Relaxed surfaces of Co3Zn4 (I4/mmm)

Miller indices refer to the conventional cell with roughly a = 2.7 Å, c = 24.1 Å. A slab's termination, or an adsorbate's site, needn't be the most stable one. Unless it was free, the lattice is the bulk crystal's, which may come from another functional.

A (001) slab (3 Co and 4 Zn atoms, net moment 4.4 μB), relaxed in r2SCAN with the first 4 atoms held:
7
Lattice="2.6818 0 0 0 2.6818 0 0 0 24.183" pbc="T T F"
Zn 0 0 5.797
Co 1.341 1.341 7.434
Co 0 0 8.875
Zn 1.341 1.341 10.58
Zn 0 0 12.513
Co 1.341 1.341 14.157
Zn 0 0 15.715

A (001) slab with C added as an adsorbate (1 C, 24 Co and 32 Zn atoms, net moment 30.5 μB), relaxed in r2SCAN with the first 32 atoms held:
57
Lattice="5.3636 5.3636 0 -5.3636 5.3636 0 0 0 24.183" pbc="T T F"
Zn 0 0 5.797
Zn -2.682 2.682 5.797
Zn 0 2.682 5.797
Zn 2.682 2.682 5.797
Zn -2.682 5.364 5.797
Zn 0 5.364 5.797
Zn 2.682 5.364 5.797
Zn 0 8.045 5.797
Co -1.341 1.341 7.434
Co 1.341 1.341 7.434
Co -4.023 4.023 7.434
Co -1.341 4.023 7.434
Co 1.341 4.023 7.434
Co 4.023 4.023 7.434
Co -1.341 6.705 7.434
Co 1.341 6.705 7.434
Co 0 0 8.875
Co -2.682 2.682 8.875
Co 0 2.682 8.875
Co 2.682 2.682 8.875
Co -2.682 5.364 8.875
Co 0 5.364 8.875
Co 2.682 5.364 8.875
Co 0 8.045 8.875
Zn -1.341 1.341 10.58
Zn 1.341 1.341 10.58
Zn -4.023 4.023 10.58
Zn -1.341 4.023 10.58
Zn 1.341 4.023 10.58
Zn 4.023 4.023 10.58
Zn -1.341 6.705 10.58
Zn 1.341 6.705 10.58
Zn 0 0 12.255
Zn 0 2.692 12.547
Zn -2.672 5.364 12.547
Zn 0 5.364 12.504
Zn 2.672 5.364 12.547
Zn 0 8.035 12.547
Zn -2.682 2.682 12.592
Zn 2.682 2.682 12.592
Co -1.32 4.043 14.247
Co 1.32 4.043 14.247
Co -1.32 6.684 14.247
Co 1.32 6.684 14.247
C 0 0 14.283
Co -1.298 1.298 14.253
Co 1.298 1.298 14.253
Co -4.066 4.066 14.253
Co 4.066 4.066 14.253
Zn -2.682 2.682 15.808
Zn 2.682 2.682 15.808
Zn 0 2.673 15.889
Zn -2.691 5.364 15.889
Zn 0 5.364 15.928
Zn 2.691 5.364 15.889
Zn 0 8.055 15.889
Zn 0 0 16.393

A (001) slab with C added as an adsorbate (1 C, 24 Co and 32 Zn atoms, net moment 34.5 μB), relaxed in r2SCAN with the first 24 atoms held:
57
Lattice="5.3636 5.3636 0 -5.3636 5.3636 0 0 0 24.183" pbc="T T F"
Zn 0 0 5.983
Zn -2.682 2.682 5.983
Zn 0 2.682 5.983
Zn 2.682 2.682 5.983
Zn -2.682 5.364 5.983
Zn 0 5.364 5.983
Zn 2.682 5.364 5.983
Zn 0 8.045 5.983
Co -1.341 1.341 7.541
Co 1.341 1.341 7.541
Co -4.023 4.023 7.541
Co -1.341 4.023 7.541
Co 1.341 4.023 7.541
Co 4.023 4.023 7.541
Co -1.341 6.705 7.541
Co 1.341 6.705 7.541
Zn 0 0 9.188
Zn -2.682 2.682 9.188
Zn 0 2.682 9.188
Zn 2.682 2.682 9.188
Zn -2.682 5.364 9.188
Zn 0 5.364 9.188
Zn 2.682 5.364 9.188
Zn 0 8.045 9.188
Zn -1.373 4.055 11.118
Zn 1.373 4.055 11.118
Zn -3.991 6.672 11.118
Zn -1.33 6.715 11.143
Zn 1.33 6.715 11.143
Zn 3.991 6.672 11.118
Zn -1.33 9.376 11.143
Zn 1.33 9.376 11.143
Co 0 2.682 12.581
Co -2.682 5.364 12.863
Co 0 5.389 12.869
Co 2.682 5.364 12.863
Co -2.657 8.045 12.869
Co 0 8.045 12.911
Co 2.657 8.045 12.869
Co 0 10.702 12.869
Co -1.334 1.348 14.35
Co 1.334 1.348 14.35
Co -4.009 4.037 14.328
Co -1.334 4.016 14.35
Co 1.334 4.016 14.35
Co 4.009 4.037 14.328
Co -1.355 6.69 14.328
Co 1.355 6.69 14.328
C 0 2.682 14.352
Zn -2.682 5.364 15.986
Zn 0 5.375 16.022
Zn 2.682 5.364 15.986
Zn -2.671 8.045 16.022
Zn 0 8.045 15.961
Zn 2.671 8.045 16.022
Zn 0 10.716 16.022
Zn 0 2.682 16.441

A (001) slab (24 Co and 32 Zn atoms, net moment 40 μB), relaxed in r2SCAN with the first 32 atoms held:
56
Lattice="5.3636 5.3636 0 -5.3636 5.3636 0 0 0 24.183" pbc="T T F"
Zn 0 0 5.797
Zn -2.682 2.682 5.797
Zn 0 2.682 5.797
Zn 2.682 2.682 5.797
Zn -2.682 5.364 5.797
Zn 0 5.364 5.797
Zn 2.682 5.364 5.797
Zn 0 8.045 5.797
Co -1.341 1.341 7.434
Co 1.341 1.341 7.434
Co -4.023 4.023 7.434
Co -1.341 4.023 7.434
Co 1.341 4.023 7.434
Co 4.023 4.023 7.434
Co -1.341 6.705 7.434
Co 1.341 6.705 7.434
Co 0 0 8.875
Co -2.682 2.682 8.875
Co 0 2.682 8.875
Co 2.682 2.682 8.875
Co -2.682 5.364 8.875
Co 0 5.364 8.875
Co 2.682 5.364 8.875
Co 0 8.045 8.875
Zn -1.341 1.341 10.58
Zn 1.341 1.341 10.58
Zn -4.023 4.023 10.58
Zn -1.341 4.023 10.58
Zn 1.341 4.023 10.58
Zn 4.023 4.023 10.58
Zn -1.341 6.705 10.58
Zn 1.341 6.705 10.58
Zn 0 0 12.508
Zn -2.682 2.682 12.513
Zn 0 2.666 12.484
Zn 2.682 2.682 12.513
Zn -2.697 5.364 12.484
Zn 0 5.364 12.475
Zn 2.697 5.364 12.484
Zn 0 8.061 12.484
Co -1.357 1.357 14.206
Co 1.357 1.357 14.206
Co -4.006 4.006 14.206
Co 4.006 4.006 14.206
Co -1.302 4.062 14.223
Co 1.302 4.062 14.223
Co -1.302 6.665 14.223
Co 1.302 6.665 14.223
Zn 0 0 15.839
Zn -2.682 2.682 15.854
Zn 0 2.655 15.874
Zn 2.682 2.682 15.854
Zn -2.709 5.364 15.874
Zn 0 5.364 15.928
Zn 2.709 5.364 15.874
Zn 0 8.072 15.874

A (001) slab with O added as an adsorbate (24 Co, 1 O and 32 Zn atoms, net moment 39.4 μB), relaxed in r2SCAN with the first 32 atoms held:
57
Lattice="5.3636 5.3636 0 -5.3636 5.3636 0 0 0 24.183" pbc="T T F"
Zn 0 0 5.797
Zn -2.682 2.682 5.797
Zn 0 2.682 5.797
Zn 2.682 2.682 5.797
Zn -2.682 5.364 5.797
Zn 0 5.364 5.797
Zn 2.682 5.364 5.797
Zn 0 8.045 5.797
Co -1.341 1.341 7.434
Co 1.341 1.341 7.434
Co -4.023 4.023 7.434
Co -1.341 4.023 7.434
Co 1.341 4.023 7.434
Co 4.023 4.023 7.434
Co -1.341 6.705 7.434
Co 1.341 6.705 7.434
Co 0 0 8.875
Co -2.682 2.682 8.875
Co 0 2.682 8.875
Co 2.682 2.682 8.875
Co -2.682 5.364 8.875
Co 0 5.364 8.875
Co 2.682 5.364 8.875
Co 0 8.045 8.875
Zn -1.341 1.341 10.58
Zn 1.341 1.341 10.58
Zn -4.023 4.023 10.58
Zn -1.341 4.023 10.58
Zn 1.341 4.023 10.58
Zn 4.023 4.023 10.58
Zn -1.341 6.705 10.58
Zn 1.341 6.705 10.58
Zn -2.688 2.688 12.489
Zn 0.006 2.688 12.489
Zn 2.675 2.689 12.486
Zn -5.358 5.358 12.489
Zn -2.689 5.357 12.486
Zn 0.007 5.357 12.486
Zn 2.676 5.358 12.489
Zn 0.007 8.052 12.486
Co -1.341 6.705 14.146
Co -1.341 1.341 14.162
Co 1.34 1.341 14.211
Co -4.023 4.023 14.22
Co -1.341 4.022 14.211
Co 1.341 4.023 14.22
Co 4.023 4.023 14.211
Co 1.341 6.705 14.211
Zn -2.732 2.732 15.915
Zn 0.05 2.732 15.915
Zn -5.314 5.314 15.915
Zn 2.632 5.314 15.915
Zn -2.656 5.389 15.853
Zn -0.025 5.389 15.853
Zn -2.656 8.02 15.853
Zn -0.025 8.02 15.853
O -1.341 1.341 16.523

A (001) slab with O added as an adsorbate (24 Co, 1 O and 32 Zn atoms, net moment 39.2 μB), relaxed in r2SCAN with the first 24 atoms held:
57
Lattice="5.3636 5.3636 0 -5.3636 5.3636 0 0 0 24.183" pbc="T T F"
Zn 0 0 5.983
Zn -2.682 2.682 5.983
Zn 0 2.682 5.983
Zn 2.682 2.682 5.983
Zn -2.682 5.364 5.983
Zn 0 5.364 5.983
Zn 2.682 5.364 5.983
Zn 0 8.045 5.983
Co -1.341 1.341 7.541
Co 1.341 1.341 7.541
Co -4.023 4.023 7.541
Co -1.341 4.023 7.541
Co 1.341 4.023 7.541
Co 4.023 4.023 7.541
Co -1.341 6.705 7.541
Co 1.341 6.705 7.541
Zn 0 0 9.188
Zn -2.682 2.682 9.188
Zn 0 2.682 9.188
Zn 2.682 2.682 9.188
Zn -2.682 5.364 9.188
Zn 0 5.364 9.188
Zn 2.682 5.364 9.188
Zn 0 8.045 9.188
Zn -1.342 4.032 11.095
Zn 1.342 4.032 11.095
Zn -4.006 6.705 11.087
Zn -1.338 6.705 11.123
Zn 1.338 6.705 11.123
Zn 4.006 6.705 11.087
Zn -1.342 9.377 11.095
Zn 1.342 9.377 11.095
Co 0 0.011 12.767
Co -2.672 2.698 12.817
Co 0 2.67 12.767
Co 2.672 2.698 12.817
Co -2.692 5.348 12.817
Co 0 5.343 12.818
Co 2.692 5.348 12.817
Co 0 8.066 12.818
Co -1.308 1.341 14.224
Co 1.308 1.341 14.224
Co -1.351 6.705 14.218
Co 1.351 6.705 14.218
Co -1.308 3.97 14.255
Co 1.308 3.97 14.255
Co -4.055 4.076 14.255
Co 4.055 4.076 14.255
Zn -2.638 5.348 15.85
Zn 2.638 5.348 15.85
Zn 0 5.392 15.859
Zn 0 8.017 15.859
Zn -2.638 8.061 15.85
Zn 2.638 8.061 15.85
Zn 0 2.799 16.085
Zn 0 10.61 16.085
O 0 1.341 17.201

A (001) slab with O added as an adsorbate (24 Co, 1 O and 32 Zn atoms, net moment 35.5 μB), relaxed in r2SCAN with the first 24 atoms held:
57
Lattice="5.3636 5.3636 0 -5.3636 5.3636 0 0 0 24.183" pbc="T T F"
Zn 0 0 5.983
Zn -2.682 2.682 5.983
Zn 0 2.682 5.983
Zn 2.682 2.682 5.983
Zn -2.682 5.364 5.983
Zn 0 5.364 5.983
Zn 2.682 5.364 5.983
Zn 0 8.045 5.983
Co -1.341 1.341 7.541
Co 1.341 1.341 7.541
Co -4.023 4.023 7.541
Co -1.341 4.023 7.541
Co 1.341 4.023 7.541
Co 4.023 4.023 7.541
Co -1.341 6.705 7.541
Co 1.341 6.705 7.541
Zn 0 0 9.188
Zn -2.682 2.682 9.188
Zn 0 2.682 9.188
Zn 2.682 2.682 9.188
Zn -2.682 5.364 9.188
Zn 0 5.364 9.188
Zn 2.682 5.364 9.188
Zn 0 8.045 9.188
Zn -1.342 1.341 11.119
Zn -4.023 4.022 11.119
Zn -1.341 4.023 11.073
Zn 1.341 4.023 11.119
Zn 4.023 4.023 11.073
Zn -1.34 6.705 11.119
Zn 1.341 1.341 11.17
Zn 1.341 6.705 11.17
Co -2.656 2.707 12.827
Co -0.023 2.705 12.82
Co 2.705 2.705 12.82
Co -2.658 5.34 12.82
Co -0.026 5.338 12.827
Co 2.707 5.338 12.827
Co 5.34 5.34 12.82
Co -0.026 8.071 12.827
Co 1.341 1.341 14.234
Co 1.341 6.705 14.215
Co -1.33 1.341 14.284
Co -4.023 4.033 14.284
Co -1.341 4.023 14.322
Co 1.341 4.012 14.284
Co 4.023 4.023 14.322
Co -1.351 6.705 14.284
Zn 0.025 5.389 15.925
Zn 2.657 5.389 15.925
Zn 0.025 8.02 15.925
Zn 2.657 8.02 15.925
Zn -0.04 2.722 15.992
Zn 2.722 2.722 15.992
Zn -2.641 5.323 15.992
Zn 5.323 5.323 15.992
O 1.341 1.341 16.647
